Relaxed point defects in NaMgAs (P4/nmm)

Each is one defect in a periodic cell, named by the atoms that it adds and removes. Nearby atoms may have rearranged, and its site needn't be the most stable one. Unless it was free, the lattice is the bulk crystal's, which may come from another functional.

One As vacancy (As15Mg16Na16, charge +3), relaxed in r2SCAN:
47
Lattice="0 8.7886 -7.109 8.7886 0 -7.109 -8.7886 0 -7.109" pbc="T T T"
Na -1.318 7.469 -18.668
Na 1.101 5.663 -16.871
As -1.103 3.299 -15.755
As -5.488 7.682 -15.757
As -1.093 7.69 -15.733
As 3.295 7.689 -15.733
Mg 1.097 3.506 -14.45
Mg -3.314 3.315 -14.19
Mg -5.472 5.472 -14.191
Mg -1.119 5.51 -14.188
Mg 3.317 5.507 -14.193
Mg -3.277 7.666 -14.192
Mg 1.099 7.674 -14.191
Mg 5.476 7.667 -14.192
As 1.101 5.396 -12.675
As -3.296 5.491 -12.655
As 5.494 5.49 -12.662
Na -5.519 3.279 -11.588
Na -1.314 3.51 -11.56
Na 3.51 3.514 -11.563
Na -5.275 7.469 -11.559
Na -1.084 7.719 -11.587
Na 3.286 7.696 -11.595
Na -3.12 1.103 -9.766
Na 5.312 1.094 -9.768
Na 1.088 5.319 -9.764
Na -3.292 5.49 -9.677
Na 5.493 5.488 -9.672
Na 1.104 1.096 -9.519
As -5.492 3.293 -8.643
As -1.096 3.292 -8.624
As 3.291 3.289 -8.625
As -1.099 7.686 -8.642
Mg -5.278 1.093 -7.341
Mg 7.476 1.098 -7.343
Mg 1.102 7.475 -7.339
Mg -1.111 1.095 -7.086
Mg 3.31 1.097 -7.082
Mg -3.278 3.312 -7.083
Mg 1.099 3.307 -7.083
Mg -1.118 5.473 -7.082
As -3.388 1.098 -5.567
As 1.098 1.096 -5.575
As 5.588 1.095 -5.568
As 1.098 5.585 -5.565
Na -1.088 3.278 -4.484
Na 1.101 1.096 -2.67

One As vacancy (As31Mg32Na32, charge +1), relaxed in r2SCAN:
95
Lattice="0 0 -14.218 8.7886 8.7886 -7.109 8.7886 -8.7886 -7.109" pbc="T T T"
Na 14.289 1.098 -23.924
As 12.077 -1.108 -22.851
As 12.077 3.305 -22.85
Mg 9.888 -5.513 -21.371
Mg 12.084 -3.299 -21.332
Mg 9.888 -1.11 -21.326
Mg 14.28 -1.096 -21.335
Mg 12.083 1.098 -21.33
Mg 9.888 3.307 -21.326
Mg 14.28 3.292 -21.334
As 9.888 -3.366 -19.782
As 9.888 1.098 -19.798
As 14.285 1.098 -19.809
As 9.888 5.562 -19.782
Na 7.529 -5.332 -18.69
Na 7.678 -1.087 -18.711
Na 12.098 -1.088 -18.711
Na 7.679 3.285 -18.711
Na 12.098 3.285 -18.71
Na 7.529 7.529 -18.69
Na 5.48 -3.282 -16.82
Na 9.887 -3.307 -16.816
Na 5.509 1.097 -16.849
Na 9.884 1.098 -16.826
Na 14.268 1.098 -16.848
Na 5.479 5.476 -16.821
Na 9.885 5.503 -16.816
As 7.693 -5.497 -15.758
As 3.293 -1.097 -15.755
As 3.294 3.293 -15.755
As 7.693 7.694 -15.759
As 7.68 -1.093 -15.741
As 12.094 -1.091 -15.741
As 7.68 3.289 -15.741
As 12.094 3.288 -15.74
Mg 1.099 -1.08 -14.262
Mg 3.277 1.098 -14.263
Mg 7.689 -7.69 -14.221
Mg 9.888 -5.492 -14.222
Mg 3.295 -3.293 -14.222
Mg 7.694 -3.295 -14.226
Mg 12.083 -3.295 -14.227
Mg 5.489 -1.098 -14.222
Mg 9.888 -1.097 -14.222
Mg 14.285 -1.097 -14.222
Mg 7.678 1.098 -14.217
Mg 12.096 1.098 -14.216
Mg 5.489 3.294 -14.222
Mg 9.888 3.294 -14.222
Mg 7.693 5.492 -14.226
Mg 12.082 5.491 -14.227
As 5.499 -3.301 -12.696
As 9.889 -3.298 -12.702
As 5.424 1.099 -12.673
As 9.887 1.099 -12.69
As 14.35 1.098 -12.673
As 5.499 5.497 -12.697
As 9.888 5.495 -12.702
Na 7.698 -5.498 -11.622
Na 3.459 -1.261 -11.579
Na 7.703 -1.113 -11.608
Na 12.072 -1.115 -11.606
Na 7.704 3.311 -11.608
Na 12.073 3.312 -11.607
Na 3.459 3.457 -11.579
Na 7.699 7.695 -11.622
Na 9.885 -7.69 -9.747
Na 5.514 -3.315 -9.713
Na 9.886 -3.283 -9.741
Na 1.101 1.099 -9.677
Na 5.484 1.099 -9.706
Na 9.884 1.098 -9.718
Na 5.515 5.514 -9.714
Na 9.888 5.479 -9.74
As 7.693 -5.496 -8.645
As 3.292 -1.095 -8.649
As 7.697 -1.11 -8.633
As 3.293 3.292 -8.649
As 7.697 3.306 -8.633
As 7.693 7.692 -8.647
Mg 7.709 -7.691 -7.152
Mg 5.497 -5.494 -7.112
Mg 7.692 -3.299 -7.113
Mg 1.099 -1.099 -7.113
Mg 5.496 -1.095 -7.117
Mg 3.298 1.099 -7.113
Mg 7.692 1.099 -7.112
Mg 5.496 3.293 -7.118
Mg 7.692 5.496 -7.113
As 5.489 -3.29 -5.587
As 1.1 1.099 -5.596
As 5.492 1.099 -5.593
As 5.489 5.488 -5.588
Na 3.293 -1.094 -4.515
Na 3.293 3.291 -4.516

One As vacancy (As31Mg32Na32, charge +2, atomic moments summing to 0.2 μB), relaxed in r2SCAN:
95
Lattice="0 0 -14.218 8.7886 8.7886 -7.109 8.7886 -8.7886 -7.109" pbc="T T T"
Na 14.297 1.098 -23.928
As 12.079 -1.109 -22.859
As 12.08 3.306 -22.859
Mg 9.887 -5.394 -21.47
Mg 9.887 7.592 -21.47
Mg 12.102 -3.278 -21.324
Mg 9.887 -1.105 -21.338
Mg 14.285 -1.088 -21.344
Mg 12.084 1.099 -21.335
Mg 16.476 1.099 -21.332
Mg 9.887 3.302 -21.338
Mg 14.285 3.285 -21.343
As 9.888 -3.378 -19.792
As 9.888 1.099 -19.804
As 14.283 1.098 -19.816
As 9.887 5.575 -19.792
Na 7.497 -5.3 -18.68
Na 7.671 -1.076 -18.718
Na 12.106 -1.077 -18.717
Na 7.67 3.274 -18.719
Na 12.105 3.274 -18.716
Na 7.499 7.498 -18.684
Na 5.58 1.097 -16.881
Na 14.196 1.1 -16.884
Na 5.495 -3.299 -16.823
Na 9.883 -3.313 -16.819
Na 9.882 1.099 -16.834
Na 5.496 5.497 -16.826
Na 9.882 5.51 -16.819
As 7.696 -5.5 -15.764
As 3.294 -1.098 -15.762
As 3.294 3.295 -15.762
As 7.697 7.697 -15.765
As 7.679 -1.096 -15.749
As 12.094 -1.095 -15.75
As 7.679 3.293 -15.75
As 12.094 3.293 -15.749
Mg 3.394 1.099 -14.361
Mg 16.38 1.099 -14.361
Mg 9.887 -5.49 -14.222
Mg 3.313 -3.314 -14.214
Mg 7.701 -3.301 -14.233
Mg 12.074 -3.3 -14.235
Mg 5.51 -1.116 -14.214
Mg 9.887 -1.098 -14.226
Mg 14.264 -1.115 -14.216
Mg 7.683 1.099 -14.229
Mg 12.091 1.099 -14.23
Mg 5.51 3.313 -14.215
Mg 9.887 3.296 -14.226
Mg 7.7 5.498 -14.234
Mg 12.074 5.498 -14.234
Mg 9.887 7.687 -14.222
As 5.509 -3.311 -12.695
As 9.888 -3.296 -12.707
As 5.411 1.099 -12.683
As 9.888 1.099 -12.696
As 14.365 1.098 -12.683
As 5.508 5.508 -12.696
As 9.888 5.494 -12.707
Na 7.701 -5.504 -11.64
Na 3.488 -1.291 -11.572
Na 7.711 -1.117 -11.611
Na 12.068 -1.117 -11.612
Na 7.71 3.314 -11.611
Na 12.067 3.315 -11.612
Na 3.49 3.489 -11.574
Na 7.702 7.701 -11.641
Na 9.887 -3.208 -9.772
Na 9.889 5.406 -9.773
Na 5.495 -3.294 -9.714
Na 5.476 1.098 -9.707
Na 9.881 1.098 -9.726
Na 5.497 5.491 -9.715
Na 1.102 1.098 -9.586
As 7.691 -5.494 -8.653
As 3.288 -1.091 -8.655
As 3.288 3.288 -8.656
As 7.692 7.692 -8.654
As 7.693 -1.109 -8.64
As 7.693 3.305 -8.641
Mg 5.476 -5.476 -7.105
Mg 7.673 -3.278 -7.105
Mg 5.488 -1.088 -7.124
Mg 3.299 1.099 -7.113
Mg 7.69 1.099 -7.116
Mg 5.488 3.286 -7.125
Mg 7.673 5.475 -7.106
As 5.479 -3.28 -5.587
As 1.099 1.099 -5.605
As 5.492 1.099 -5.598
As 5.479 5.479 -5.588
Na 3.289 -1.09 -4.532
Na 3.287 3.286 -4.533
Na 1.103 1.098 -2.677
